Relaxed surfaces of Os2SiGa5 (Fmmm)

Miller indices refer to the conventional cell with roughly a = 8.5 Å, b = 8.2 Å, c = 14.9 Å. A slab's termination, or an adsorbate's site, needn't be the most stable one. Unless it was free, the lattice is the bulk crystal's, which may come from another functional.

A (001) slab (20 Ga, 8 Os and 4 Si atoms), relaxed in r2SCAN:
32
Lattice="5.9321 0 0 -0.1974 5.9288 0 0 0 27.8009" pbc="T T F"
Ga 0.952 0.984 7.405
Ga 3.811 2.052 7.414
Ga 1.924 3.877 7.414
Ga 4.783 4.945 7.405
Os 2.966 0 8.565
Os -0.099 2.964 8.565
Si 5.023 0.879 9.903
Ga 1.772 1.832 9.936
Ga 3.963 4.097 9.936
Si 0.711 5.05 9.903
Os 2.966 0 11.239
Os -0.099 2.964 11.239
Ga 1.412 1.46 12.638
Ga 4.377 1.505 12.632
Ga 1.358 4.424 12.632
Ga 4.323 4.469 12.638
Ga 1.456 1.505 15.163
Ga 4.423 1.46 15.168
Ga 4.279 4.424 15.163
Ga 1.312 4.469 15.168
Os 2.966 0 16.562
Os -0.099 2.964 16.562
Ga 1.096 1.133 17.865
Si 3.776 2.085 17.898
Si 1.959 3.843 17.898
Ga 4.639 4.796 17.865
Os 2.966 0 19.236
Os -0.099 2.964 19.236
Ga 4.989 0.912 20.387
Ga 1.915 1.98 20.396
Ga 3.819 3.949 20.396
Ga 0.746 5.016 20.387

A (001) slab with S added as an adsorbate (20 Ga, 8 Os, 1 S and 4 Si atoms), relaxed in RPBE with the first 16 atoms held:
33
Lattice="6.0126 0 0 -0.2021 6.0092 0 0 0 28.031" pbc="T T F"
Ga 0.956 0.988 6.21
Ga 3.873 2.069 6.186
Ga 1.938 3.94 6.186
Ga 4.855 5.021 6.21
Os 3.006 0 7.372
Os -0.101 3.005 7.372
Si 5.115 0.868 8.691
Ga 1.941 2.007 8.743
Ga 3.87 4.002 8.743
Si 0.696 5.141 8.691
Os 3.006 0 10.04
Os -0.101 3.005 10.04
Ga 1.389 1.436 11.463
Ga 4.417 1.543 11.464
Ga 1.394 4.466 11.464
Ga 4.422 4.573 11.463
Ga 4.482 1.48 14.068
Ga 1.501 1.589 14.066
Ga 4.273 4.456 14.066
Ga 1.294 4.563 14.069
Os 2.988 0.018 15.499
Os 5.893 3.022 15.499
Ga 0.951 1.024 16.77
Si 3.783 2.156 16.815
Si 1.988 3.891 16.815
Ga 4.819 5.024 16.77
Os 2.984 0.02 18.197
Os 5.891 3.026 18.197
Ga 1.606 1.705 19.434
Ga 4.16 4.346 19.434
Ga 4.746 1.225 19.489
Ga 1.017 4.83 19.491
S 5.989 0.023 21.136

A (001) slab (20 Ga, 8 Os and 4 Si atoms), relaxed in RPBE with the first 16 atoms held:
32
Lattice="6.0126 0 0 -0.2021 6.0092 0 0 0 28.031" pbc="T T F"
Ga 0.956 0.988 6.21
Ga 3.873 2.069 6.186
Ga 1.938 3.94 6.186
Ga 4.855 5.021 6.21
Os 3.006 0 7.372
Os -0.101 3.005 7.372
Si 5.115 0.868 8.691
Ga 1.941 2.007 8.743
Ga 3.87 4.002 8.743
Si 0.696 5.141 8.691
Os 3.006 0 10.04
Os -0.101 3.005 10.04
Ga 1.389 1.436 11.463
Ga 4.417 1.543 11.464
Ga 1.394 4.466 11.464
Ga 4.422 4.573 11.463
Ga 4.489 1.473 14.068
Ga 1.502 1.562 14.065
Ga 1.309 4.548 14.07
Ga 4.3 4.455 14.065
Os 3.006 0.002 15.489
Os 5.909 3.005 15.489
Ga 0.983 1.021 16.79
Si 3.804 2.135 16.836
Si 2.002 3.878 16.839
Ga 4.823 4.992 16.79
Os 3.003 0.003 18.161
Os 5.909 3.008 18.161
Ga 5.038 0.942 19.345
Ga 1.944 2.014 19.326
Ga 3.863 3.999 19.326
Ga 0.757 5.082 19.337
